Relaxed structures: F-43m AlSb(110) on Pm-3m Sr3BiN(110)

3 cells of AlSb(110) on 2 of Sr3BiN(110), with [1-1-2] along [1-10]; the film is strained by −2.4% and −2.4% in the plane and +1.8% along its normal. The learned potential PET-MAD placed the film on the substrate, for up to three pairs of terminations. DFT then relaxed up to 6 Å on each side of the interface, with the rest of the substrate held and the rest of the film rigid, and the same atoms of each slab alone.

The strained slab of F-43m AlSb(110) alone (33 Al and 33 Sb atoms), relaxed in r2SCAN+rVV10:
66
Lattice="0 7.3668 0 -10.4183 0 0 0 0 35.84" pbc="T T F"
Sb -1.032 0.042 6.559
Sb -7.981 2.5 6.555
Sb -4.507 4.954 6.56
Al -0.03 2.302 7.398
Al -6.971 4.758 7.399
Al -3.499 7.214 7.396
Al -7.285 1.519 8.942
Al -3.811 3.972 8.948
Al -0.337 6.428 8.948
Sb -4.643 1.467 9.11
Sb -1.171 3.924 9.111
Sb -8.116 6.38 9.11
Sb -1.15 0.208 11.242
Sb -8.095 2.663 11.24
Sb -4.623 5.12 11.242
Al -3.782 0.245 11.301
Al -0.309 2.7 11.301
Al -7.255 5.156 11.3
Al -7.271 1.492 13.483
Sb -4.642 1.457 13.483
Al -3.798 3.948 13.483
Sb -1.169 3.913 13.483
Sb -8.115 6.368 13.483
Al -0.325 6.403 13.483
Sb -1.169 0.229 15.702
Al -3.798 0.264 15.702
Sb -8.115 2.685 15.702
Al -0.325 2.72 15.702
Sb -4.642 5.14 15.702
Al -7.271 5.176 15.702
Al -7.271 1.492 17.92
Sb -4.642 1.457 17.92
Al -3.798 3.948 17.92
Sb -1.169 3.913 17.92
Sb -8.115 6.368 17.92
Al -0.325 6.403 17.92
Sb -1.169 0.229 20.139
Al -3.798 0.264 20.138
Sb -8.115 2.685 20.139
Al -0.325 2.72 20.138
Sb -4.642 5.14 20.139
Al -7.271 5.176 20.138
Al -7.271 1.492 22.357
Sb -4.642 1.457 22.357
Al -3.798 3.948 22.357
Sb -1.169 3.913 22.357
Sb -8.115 6.368 22.357
Al -0.325 6.403 22.357
Al -3.784 0.243 24.539
Al -0.311 2.699 24.539
Al -7.257 5.154 24.539
Sb -1.15 0.203 24.601
Sb -8.096 2.658 24.601
Sb -4.623 5.114 24.601
Sb -4.645 1.462 26.729
Sb -1.173 3.917 26.729
Sb -8.118 6.373 26.729
Al -7.286 1.512 26.898
Al -3.813 3.967 26.898
Al -0.341 6.423 26.898
Al -0.039 2.292 28.443
Al -6.985 4.747 28.443
Al -3.512 7.203 28.443
Sb -1.044 0.033 29.285
Sb -7.99 2.489 29.285
Sb -4.517 4.944 29.285
